Relaxed surfaces of Sb3Se4Ta17 (Cmm2)

Miller indices refer to the conventional cell with roughly a = 9.6 Å, b = 9.6 Å, c = 10.2 Å. A slab's termination, or an adsorbate's site, needn't be the most stable one. Unless it was free, the lattice is the bulk crystal's, which may come from another functional.

A (001) slab (6 Sb, 8 Se and 34 Ta atoms), relaxed in r2SCAN with the first 24 atoms held:
48
Lattice="6.7999 0 0 -0.0124 6.7999 0 0 0 32.8796" pbc="T T F"
Ta 1.697 1.7 12.22
Ta 5.082 1.715 12.166
Ta 1.706 5.085 12.166
Ta 5.09 5.099 12.22
Ta 0 0 13.749
Ta 3.4 0 13.82
Ta -0.006 3.4 13.82
Ta 3.394 3.4 13.875
Se 5.087 1.71 14.938
Se 1.7 5.09 14.938
Sb 1.631 1.634 15.376
Sb 5.157 5.166 15.376
Ta 0 0 17.504
Sb 3.394 3.4 17.608
Se 3.4 0 17.929
Se -0.006 3.4 17.929
Ta 5.133 1.664 19.036
Ta 1.655 5.136 19.036
Ta 1.665 1.668 19.053
Ta 5.123 5.132 19.053
Ta 0 0 20.674
Ta 3.4 0 20.719
Ta -0.006 3.4 20.719
Ta 3.394 3.4 20.651
Sb 3.394 3.4 7.484
Ta 0 0 7.662
Se 3.4 0 7.84
Se -0.006 3.4 7.84
Ta 1.668 1.671 9.02
Ta 5.123 1.674 9.023
Ta 1.665 5.126 9.023
Ta 5.12 5.129 9.02
Ta 3.394 3.4 10.598
Ta 0 0 10.661
Ta 3.4 0 10.669
Ta -0.006 3.4 10.669
Ta 5.092 1.705 22.217
Ta 1.695 5.095 22.217
Ta 1.699 1.702 22.273
Ta 5.089 5.098 22.273
Ta 0 0 23.844
Ta 3.4 0 23.865
Ta -0.006 3.4 23.865
Ta 3.394 3.4 23.864
Se 5.095 1.702 24.986
Se 1.693 5.098 24.986
Sb 1.698 1.701 25.41
Sb 5.09 5.099 25.41

A (201) slab (9 Sb, 12 Se and 51 Ta atoms), relaxed in r2SCAN with the first 32 atoms held:
72
Lattice="9.6253 0 0 4.8126 11.1427 0 0 0 28.7812" pbc="T T F"
Se 2.406 3.395 11.785
Se 7.219 3.395 11.785
Ta 4.813 9.73 12.149
Ta 4.813 4.428 12.228
Ta 9.625 9.844 12.204
Ta 9.625 4.389 12.31
Se 7.233 10.803 12.662
Se 12.018 10.803 12.662
Ta 7.219 5.912 12.987
Ta 12.032 5.912 12.987
Ta 4.813 7.315 13.658
Ta 9.625 7.316 13.657
Ta 9.625 1.976 13.768
Sb 4.813 2.069 13.813
Ta 7.219 8.759 14.347
Ta 12.032 8.759 14.347
Ta 2.355 3.358 14.429
Ta 7.27 3.358 14.429
Sb 4.813 10.203 14.934
Ta 4.813 4.815 15.125
Ta 9.625 4.836 15.135
Sb 9.625 10.122 15.103
Ta 7.198 6.231 15.802
Ta 12.053 6.231 15.802
Se 2.406 1.324 16.119
Se 7.219 1.324 16.119
Ta 9.625 7.659 16.484
Ta 4.813 7.773 16.538
Ta 4.813 2.318 16.644
Ta 9.625 2.357 16.563
Se 7.205 8.732 16.997
Se 12.045 8.732 16.997
Se 7.236 5.918 7.207
Se 12.014 5.918 7.207
Ta 9.625 6.56 8.113
Ta 4.813 6.192 8.188
Ta 7.201 7.956 8.829
Ta 12.05 7.956 8.829
Sb 9.625 4.053 9.388
Ta 4.813 9.175 9.448
Ta 9.625 9.217 9.431
Sb 4.813 0.91 9.475
Ta 4.813 3.924 9.613
Ta 2.466 5.366 10.033
Ta 7.159 5.366 10.033
Sb 9.625 0.859 10.068
Ta 7.226 10.598 10.071
Ta 12.025 10.598 10.071
Ta 9.625 6.816 10.828
Ta 4.813 6.824 10.86
Ta 7.236 8.257 11.54
Ta 12.015 8.257 11.54
Ta 2.405 3.857 17.243
Ta 7.221 3.857 17.243
Ta 9.625 5.33 17.948
Ta 4.813 5.273 17.965
Ta 4.813 0.191 18.535
Ta 2.476 1.446 18.69
Ta 7.149 1.446 18.69
Ta 7.216 6.733 18.751
Ta 12.035 6.733 18.751
Sb 9.625 0.148 19.02
Ta 9.625 2.972 19.325
Ta 4.813 2.865 19.401
Sb 4.813 8.059 19.44
Sb 9.625 8.25 19.399
Ta 2.389 4.153 19.961
Ta 7.236 4.153 19.961
Ta 4.813 5.525 20.681
Ta 9.625 5.665 20.651
Se 7.232 6.148 21.615
Se 12.019 6.148 21.615

A (010) slab (9 Sb, 12 Se and 51 Ta atoms), relaxed in r2SCAN with the first 24 atoms held:
72
Lattice="9.6078 0 0 0 10.0539 0 0 0 26.9828" pbc="T T F"
Se 2.402 2.615 12.314
Se 7.206 2.615 12.314
Ta 4.804 3.721 12.263
Ta 2.402 5.405 12.314
Ta 7.206 5.405 12.314
Ta 0 6.906 12.293
Ta 4.804 6.906 12.335
Ta 2.402 8.559 12.314
Ta 7.206 8.559 12.314
Se 0 9.678 12.3
Se 4.804 9.678 12.328
Ta 0 3.721 12.365
Sb 2.308 0.061 14.72
Sb 7.3 0.061 14.72
Ta 0 2.19 14.72
Sb 4.804 2.293 14.72
Ta 2.357 3.739 14.72
Ta 7.251 3.739 14.72
Ta 4.804 5.337 14.72
Ta 0 5.359 14.72
Ta 2.403 6.96 14.72
Ta 7.205 6.96 14.72
Ta 0 8.488 14.72
Ta 4.804 8.614 14.72
Se 4.804 9.196 6.895
Se 2.374 2.915 7.036
Se 7.234 2.915 7.036
Se 0 9.313 7.021
Ta 0 3.844 7.622
Ta 2.414 8.387 7.619
Ta 7.194 8.387 7.619
Ta 2.419 5.426 7.705
Ta 7.189 5.426 7.705
Ta 4.804 6.737 7.7
Ta 0 6.801 7.709
Ta 4.804 3.565 7.827
Sb 2.533 0.102 9.797
Sb 7.075 0.102 9.797
Sb 0 2.201 9.849
Ta 0 8.691 9.841
Ta 2.481 3.635 9.883
Ta 7.127 3.635 9.883
Ta 4.804 8.493 9.874
Ta 0 5.279 9.976
Ta 4.804 5.287 10.008
Ta 2.404 6.962 9.977
Ta 7.204 6.962 9.977
Ta 4.804 2.068 10.05
Ta 2.399 5.351 17.049
Ta 7.209 5.351 17.049
Ta 4.804 6.906 17.048
Se 2.338 2.519 17.136
Se 7.269 2.519 17.136
Ta 0 3.724 17.107
Ta 0 6.94 17.066
Ta 4.804 3.637 17.192
Ta 2.406 8.603 17.177
Ta 7.202 8.603 17.177
Se 4.804 9.75 17.202
Se 0 9.756 17.214
Ta 0 5.457 19.335
Ta 2.444 3.803 19.395
Ta 7.164 3.803 19.395
Ta 4.804 5.378 19.413
Ta 2.395 6.858 19.353
Ta 7.213 6.858 19.353
Ta 0 8.423 19.42
Ta 4.804 8.355 19.397
Ta 4.804 2.616 19.756
Sb 2.441 9.602 20.225
Sb 7.167 9.602 20.225
Sb 0 2.866 20.429

A (221) slab (12 Sb, 16 Se and 68 Ta atoms), relaxed in r2SCAN with the first 36 atoms held:
96
Lattice="6.7999 0 0 0.0124 21.2265 0 0 0 27.7831" pbc="T T F"
Ta 3.406 6.145 11.543
Ta 0.012 16.779 11.55
Ta 0.006 6.209 11.564
Ta 3.412 16.822 11.564
Ta 0.006 9.198 12.575
Ta 3.406 9.25 12.593
Ta 1.677 14.71 12.611
Ta 5.145 14.695 12.601
Ta 0.012 19.744 12.552
Ta 3.412 19.811 12.575
Ta 1.667 4.058 12.67
Ta 5.135 4.076 12.671
Ta 1.718 7.091 13.641
Ta 5.103 7.138 13.672
Ta 5.094 17.695 13.67
Ta 1.71 17.751 13.673
Ta 6.8 2.074 13.755
Sb 3.406 12.786 13.788
Se 3.4 2.477 13.892
Se 6.806 13.091 13.892
Se 1.713 9.715 14.534
Se 5.099 20.323 14.553
Sb 1.643 20.761 14.621
Sb 5.169 10.106 14.747
Ta 3.4 5.12 14.785
Ta 6.8 5.077 14.771
Ta 3.406 15.669 14.763
Ta 6.806 15.733 14.785
Ta 1.665 3.007 15.832
Ta 5.133 2.992 15.822
Ta 6.8 8.041 15.773
Ta 3.4 8.108 15.796
Ta 6.806 18.722 15.796
Ta 3.406 18.774 15.813
Ta 1.667 13.582 15.891
Ta 5.135 13.6 15.892
Sb 1.72 0.683 7.523
Se 0.2 15.429 7.457
Se 5.067 19.691 7.711
Se 1.708 9.195 7.768
Sb 5.301 12.401 8.363
Ta 6.786 7.284 8.548
Ta 6.62 17.767 8.523
Ta 3.439 7.283 8.564
Ta 3.529 17.723 8.665
Ta 0.093 20.671 9.292
Ta 1.678 5.345 9.438
Ta 3.503 10.208 9.435
Ta 6.719 10.252 9.372
Ta 5.161 15.554 9.39
Ta 1.753 15.781 9.447
Ta 3.354 20.72 9.37
Ta 5.125 5.303 9.471
Sb 3.375 3.302 10.403
Ta 0.19 13.716 10.416
Ta 5.107 8.214 10.502
Ta 1.71 8.259 10.508
Ta 1.706 18.734 10.457
Ta 5.106 18.776 10.538
Se 0.021 3.623 10.586
Se 3.338 14.16 10.632
Se 1.695 0.156 11.304
Sb 5.187 0.577 11.307
Sb 1.672 11.272 11.271
Se 5.11 10.843 11.436
Se 6.654 1.342 16.721
Ta 1.695 6.091 16.858
Ta 5.118 6.056 16.867
Ta 1.728 16.612 16.864
Ta 5.105 16.676 16.9
Ta 6.341 11.235 17.185
Se 3.579 11.946 17.229
Sb 3.236 1.142 17.532
Ta 3.409 4.057 17.821
Se 5.109 8.7 17.94
Ta 0.018 14.579 17.864
Se 1.741 19.158 17.924
Ta 0.068 4.029 17.952
Ta 3.381 14.596 17.963
Sb 1.605 9.149 18.054
Sb 5.161 19.61 18.22
Ta 0.673 0.27 18.711
Ta 1.472 12.37 18.719
Ta 3.382 6.951 18.917
Ta 6.79 6.888 18.967
Ta 3.44 17.415 19.008
Ta 0.021 17.469 19.008
Ta 5.324 12.733 19.092
Ta 5.362 2.114 19.17
Ta 1.882 2.445 19.699
Ta 5.002 4.836 19.865
Ta 1.782 5.031 19.909
Ta 1.578 15.518 19.909
Ta 5.162 15.451 19.935
Sb 3.19 13.428 20.863
Se 3.942 2.812 21.345

A (111) slab (6 Sb, 8 Se and 34 Ta atoms), relaxed in r2SCAN with the first 20 atoms held:
48
Lattice="6.7999 0 0 0.0124 12.1376 0 0 0 25.6667" pbc="T T F"
Ta 5.145 5.96 10.74
Ta 1.677 5.972 10.753
Se 1.713 0.646 11.282
Sb 3.406 3.804 11.378
Sb 5.169 0.966 11.59
Se 0.006 4.071 11.558
Ta 0.012 10.841 12.032
Ta 3.412 10.9 12.072
Ta 1.71 8.622 12.584
Ta 5.094 8.569 12.566
Ta 3.406 6.325 13.083
Ta 0.006 6.382 13.121
Ta 1.667 4.015 13.616
Ta 5.135 4.031 13.622
Ta 6.8 1.814 14.136
Se 5.099 10.868 14.115
Sb 1.643 11.273 14.297
Se 3.4 2.166 14.374
Ta 3.406 9.04 14.919
Ta 6.806 8.995 14.888
Se 5.046 11.989 7.391
Ta 3.367 9.936 7.69
Ta 0.031 9.988 7.676
Ta 5.233 7.787 8.038
Ta 1.636 7.776 8.056
Sb 1.46 2.654 8.3
Ta 0.11 5.539 8.637
Se 3.451 5.955 8.639
Ta 6.73 0.533 9.273
Ta 3.41 0.575 9.311
Ta 5.097 10.441 9.812
Ta 1.712 10.462 9.764
Ta 0.012 8.225 10.304
Ta 3.412 8.25 10.303
Ta 1.715 6.691 15.361
Ta 5.109 6.72 15.393
Ta 0.014 4.474 15.828
Ta 3.408 4.465 15.861
Ta 1.606 2.084 16.257
Ta 5.232 2.155 16.259
Se 1.701 8.938 17.015
Sb 5.114 9.26 17.237
Sb 3.487 0.257 17.371
Ta 0.015 6.955 17.625
Ta 3.409 7.015 17.611
Ta 1.768 4.879 17.977
Ta 5.067 4.865 17.968
Se 0.047 2.859 18.229

A (021) slab (9 Sb, 12 Se and 51 Ta atoms), relaxed in r2SCAN with the first 34 atoms held:
72
Lattice="9.6078 0 0 -4.8039 11.1464 0 0 0 28.9907" pbc="T T F"
Se 2.402 3.398 11.791
Se 7.206 3.398 11.791
Ta 4.804 4.418 12.222
Ta 4.804 9.734 12.156
Ta 0 9.848 12.211
Ta 0 4.373 12.315
Sb 2.308 0.055 12.859
Sb 7.3 0.055 12.859
Ta -2.402 5.914 12.995
Ta 2.402 5.914 12.995
Ta 0 7.277 13.624
Ta 4.804 7.259 13.663
Ta 0 1.975 13.778
Sb 4.804 2.069 13.822
Ta 2.357 3.372 14.446
Ta 7.251 3.372 14.446
Ta -2.402 8.759 14.357
Ta 2.402 8.759 14.357
Se 0 9.774 14.828
Se 4.804 9.762 14.853
Ta 0 4.834 15.146
Ta 4.804 4.814 15.136
Ta -2.403 6.278 15.837
Ta 2.403 6.278 15.837
Se 2.402 1.32 16.132
Se 7.206 1.32 16.132
Ta 0 7.656 16.497
Ta 0 2.34 16.563
Ta 4.804 7.77 16.552
Ta 4.804 2.296 16.656
Sb -2.308 9.124 17.2
Sb 2.308 9.124 17.2
Ta 2.402 3.836 17.336
Ta 7.206 3.836 17.336
Se -2.378 5.935 7.211
Se 2.378 5.935 7.211
Ta 0 6.558 8.131
Ta 4.804 6.206 8.189
Ta -2.409 7.955 8.85
Ta 2.409 7.955 8.85
Sb 0 4.049 9.402
Ta 4.804 9.12 9.413
Ta 0 9.223 9.456
Ta 4.804 3.952 9.612
Se 0 0.522 9.839
Se 4.804 0.706 9.792
Ta 2.479 5.368 10.043
Ta 7.129 5.368 10.043
Ta -2.408 10.654 10.082
Ta 2.408 10.654 10.082
Ta 0 6.827 10.83
Ta 4.804 6.828 10.878
Ta -2.404 8.323 11.562
Ta 2.404 8.323 11.562
Ta 4.804 5.221 17.954
Ta 0 5.254 17.966
Ta 4.804 0.155 18.501
Ta 2.449 1.388 18.712
Ta 7.159 1.388 18.712
Ta -2.405 6.688 18.772
Ta 2.405 6.688 18.772
Sb 0 0.128 19.299
Se 0 7.743 19.316
Se 4.804 7.719 19.268
Ta 4.804 2.797 19.428
Ta 0 2.925 19.355
Ta 2.395 4.156 20.02
Ta 7.213 4.156 20.02
Ta 4.804 5.517 20.689
Ta 0 5.559 20.722
Sb -2.41 6.175 21.987
Sb 2.41 6.175 21.987

A (100) slab (9 Sb, 12 Se and 51 Ta atoms), relaxed in r2SCAN with the first 24 atoms held:
72
Lattice="9.6253 0 0 0 10.0539 0 0 0 27.0034" pbc="T T F"
Ta 4.813 2.19 12.254
Sb 0 2.293 12.254
Ta 2.457 3.721 12.254
Ta 7.168 3.721 12.254
Ta 0 5.337 12.254
Ta 4.813 5.359 12.254
Ta 2.385 6.906 12.254
Ta 7.24 6.906 12.254
Ta 4.813 8.488 12.254
Ta 0 8.614 12.254
Se 2.393 9.678 12.254
Se 7.233 9.678 12.254
Sb 4.813 0.061 14.562
Ta 4.813 3.739 14.611
Sb 0 0.061 14.75
Se 2.406 2.615 14.656
Se 7.219 2.615 14.656
Ta 0 3.739 14.701
Ta 2.406 5.405 14.656
Ta 7.219 5.405 14.656
Ta 0 6.96 14.655
Ta 4.813 6.96 14.657
Ta 2.406 8.559 14.656
Ta 7.219 8.559 14.656
Sb 4.813 2.707 6.761
Se 2.412 9.286 6.95
Se 7.213 9.286 6.95
Ta 0 2.622 7.203
Ta 0 8.331 7.515
Ta 2.337 3.759 7.629
Ta 7.288 3.759 7.629
Ta 0 5.368 7.58
Ta 2.424 6.771 7.602
Ta 7.202 6.771 7.602
Ta 4.813 8.418 7.615
Ta 4.813 5.409 7.665
Sb 0 0.107 9.629
Ta 0 3.619 9.766
Ta 2.386 8.593 9.788
Ta 7.239 8.593 9.788
Sb 4.813 0.088 9.868
Se 2.476 2.529 9.915
Se 7.15 2.529 9.915
Ta 4.813 3.704 9.861
Ta 2.401 5.341 9.936
Ta 7.225 5.341 9.936
Ta 0 6.946 9.887
Ta 4.813 6.97 9.924
Ta 0 2.095 17.034
Ta 0 5.325 17.01
Ta 4.813 5.304 16.997
Ta 2.42 6.938 16.966
Ta 7.205 6.938 16.966
Ta 2.318 3.66 17.112
Ta 7.307 3.66 17.112
Ta 0 8.583 17.095
Ta 4.813 8.677 17.092
Se 2.406 9.771 17.071
Se 7.219 9.771 17.071
Sb 4.813 2.239 17.172
Ta 0 3.568 19.208
Ta 2.359 5.532 19.296
Ta 7.266 5.532 19.296
Ta 4.813 6.877 19.254
Ta 0 6.96 19.256
Ta 2.408 8.46 19.297
Ta 7.217 8.46 19.297
Ta 4.813 3.938 19.381
Sb 0 9.985 19.716
Se 2.453 3.027 19.963
Se 7.172 3.027 19.963
Sb 4.813 9.546 20.212
